Relaxed structures: Cmc21 Bi2GeO5(100) on I-42m Cu2ZnGeS4(001)

1 cell of Bi2GeO5(100) on 1 of Cu2ZnGeS4(001), with [010] along [100]; the film is strained by −1.8% and −4.0% in the plane and +2.7% along its normal. The learned potential PET-MAD placed the film on the substrate, for up to three pairs of terminations. DFT then relaxed up to 6 Å on each side of the interface, with the rest of the substrate held and the rest of the film rigid, and the same atoms of each slab alone.

The interface (12 Bi, 10 Cu, 11 Ge, 30 O, 20 S and 5 Zn atoms), relaxed in r2SCAN+rVV10:
88
Lattice="5.2623 0 0 0 5.2623 0 0 0 64" pbc="T T F"
Cu 2.623 0.004 7.292
S 1.218 1.538 7.55
S 4.032 3.737 7.549
Zn 5.259 0.003 8.882
Ge 2.628 2.635 8.927
S 3.899 1.348 10.28
S 1.359 3.926 10.28
Cu 2.632 0.003 11.583
Cu 0.004 2.632 11.557
S 1.276 1.276 12.877
S 3.986 3.986 12.877
Ge 0 0 14.222
Zn 2.631 2.631 14.222
S 3.986 1.276 15.568
S 1.276 3.986 15.568
Cu 2.631 0 16.867
Cu 0 2.631 16.867
S 1.355 1.355 18.167
S 3.907 3.907 18.167
Zn 0 0 19.512
Ge 2.631 2.631 19.512
S 3.907 1.355 20.858
S 1.355 3.907 20.858
Cu 2.631 0 22.157
Cu 0 2.631 22.157
S 1.276 1.276 23.457
S 3.986 3.986 23.457
Ge 0 0 24.802
Zn 2.631 2.631 24.802
S 3.986 1.276 26.148
S 1.276 3.986 26.148
Cu 2.626 0.005 27.447
Cu 0.014 2.619 27.448
S 3.915 3.91 28.728
S 1.349 1.338 28.758
Zn 5.218 0 30.133
Ge 2.647 2.638 30.075
S 1.269 3.767 31.424
S 3.905 1.407 31.459
Cu 2.123 0.353 32.252
O 1.043 1.129 33.695
O 4.758 3.793 33.879
Bi 1.377 3.127 34.446
Bi 4.507 0.475 34.601
O 0.813 4.891 36.041
O 0.054 2.235 36.101
O 2.651 1.864 36.801
O 3.45 4.507 36.815
Ge 1.984 0.253 37.142
Ge 4.096 2.877 37.143
O 1.541 0.153 38.819
O 4.516 2.793 38.829
Bi 4.452 0.335 39.817
Bi 1.63 2.973 39.823
O 0.443 1.573 41.092
O 0.363 4.205 41.096
O 3.073 1.574 41.203
O 2.994 4.205 41.201
Bi 1.821 0.337 42.479
Bi 4.261 2.969 42.473
O 2.107 2.604 43.612
O 3.947 5.209 43.62
Ge 4.658 0.255 45.17
O 5.116 1.981 45.172
Ge 1.405 2.887 45.17
O 0.943 4.615 45.172
O 2.112 2.6 46.724
O 3.947 5.208 46.72
Bi 1.821 0.335 47.862
Bi 4.261 2.973 47.868
O 3.074 1.573 49.137
O 2.994 4.205 49.141
O 0.442 1.574 49.248
O 0.363 4.205 49.246
Bi 4.452 0.337 50.524
Bi 1.63 2.969 50.519
O 1.516 0.123 51.536
O 4.545 2.753 51.534
Ge 1.984 0.243 53.209
Ge 4.076 2.872 53.207
O 2.612 1.877 53.514
O 3.448 4.508 53.514
O 5.255 2.286 54.321
O 0.802 4.917 54.319
Bi 4.623 0.46 55.847
Bi 1.44 3.09 55.845
O 1.084 1.212 56.689
O 4.977 3.841 56.687

The strained slab of Cmc21 Bi2GeO5(100) alone (12 Bi, 6 Ge and 30 O atoms), relaxed in r2SCAN+rVV10:
48
Lattice="5.2623 0 0 0 5.2623 0 0 0 38.4" pbc="T T F"
O 1.083 1.165 7.713
O 4.948 3.796 7.713
Bi 4.601 0.433 8.521
Bi 1.43 3.064 8.521
O 5.256 2.25 10.069
O 0.774 4.881 10.07
O 2.61 1.845 10.853
O 3.42 4.475 10.851
Ge 1.963 0.219 11.167
Ge 4.068 2.85 11.167
O 1.514 0.112 12.844
O 4.517 2.747 12.844
Bi 4.439 0.306 13.843
Bi 1.616 2.944 13.85
O 0.43 1.544 15.119
O 0.349 4.176 15.122
O 3.06 1.545 15.229
O 2.981 4.176 15.227
Bi 1.808 0.308 16.505
Bi 4.248 2.94 16.5
O 2.094 2.575 17.638
O 3.934 5.18 17.647
Ge 4.645 0.226 19.197
O 5.103 1.952 19.199
Ge 1.391 2.858 19.196
O 0.93 4.587 19.198
O 3.934 5.179 20.747
O 2.099 2.571 20.751
Bi 1.808 0.306 21.888
Bi 4.248 2.944 21.895
O 3.061 1.544 23.164
O 2.981 4.176 23.167
O 0.429 1.545 23.274
O 0.35 4.176 23.273
Bi 1.617 2.94 24.545
Bi 4.439 0.308 24.55
O 1.503 0.094 25.563
O 4.532 2.724 25.561
Ge 1.971 0.214 27.235
Ge 4.063 2.843 27.233
O 2.599 1.848 27.541
O 3.434 4.479 27.541
O 5.242 2.257 28.348
O 0.789 4.888 28.346
Bi 4.61 0.431 29.874
Bi 1.427 3.061 29.872
O 1.071 1.183 30.716
O 4.964 3.812 30.713
